Relaxed surfaces of MgHfSe3 (R-3)

Miller indices refer to the conventional cell with roughly a = 6.6 Å, c = 18.8 Å. A slab's termination, or an adsorbate's site, needn't be the most stable one. Unless it was free, the lattice is the bulk crystal's, which may come from another functional.

A (0001) slab (6 Hf, 6 Mg and 18 Se atoms), relaxed in r2SCAN+rVV10 with the first 18 atoms held:
30
Lattice="6.6851 0 0 -3.3426 5.7895 0 0 0 32.7613" pbc="T T F"
Se 1.121 2.07 11.8
Se -2.11 3.784 11.8
Se 0.989 5.725 11.8
Mg 0 0 13.033
Mg 0 3.86 13.614
Se 2.11 0.076 14.847
Se 5.564 1.79 14.847
Se 2.353 3.924 14.847
Hf 3.343 1.93 16.263
Hf 0 0 16.498
Se 4.464 0.14 17.914
Se 1.232 1.854 17.914
Se 4.332 3.796 17.914
Mg 0 3.86 19.147
Mg 3.343 1.93 19.728
Se -0.989 1.994 20.961
Se 2.11 3.936 20.961
Se -1.121 5.649 20.961
Se 2.31 0.045 8.698
Se 5.492 1.978 8.698
Se 2.226 3.767 8.698
Mg 0 0 9.935
Hf 0 3.86 10.033
Hf 3.343 1.93 10.195
Hf 0 0 22.567
Hf 0 3.86 22.728
Mg 3.343 1.93 22.826
Se 1.033 1.885 24.063
Se -2.226 3.953 24.063
Se 1.194 5.741 24.063
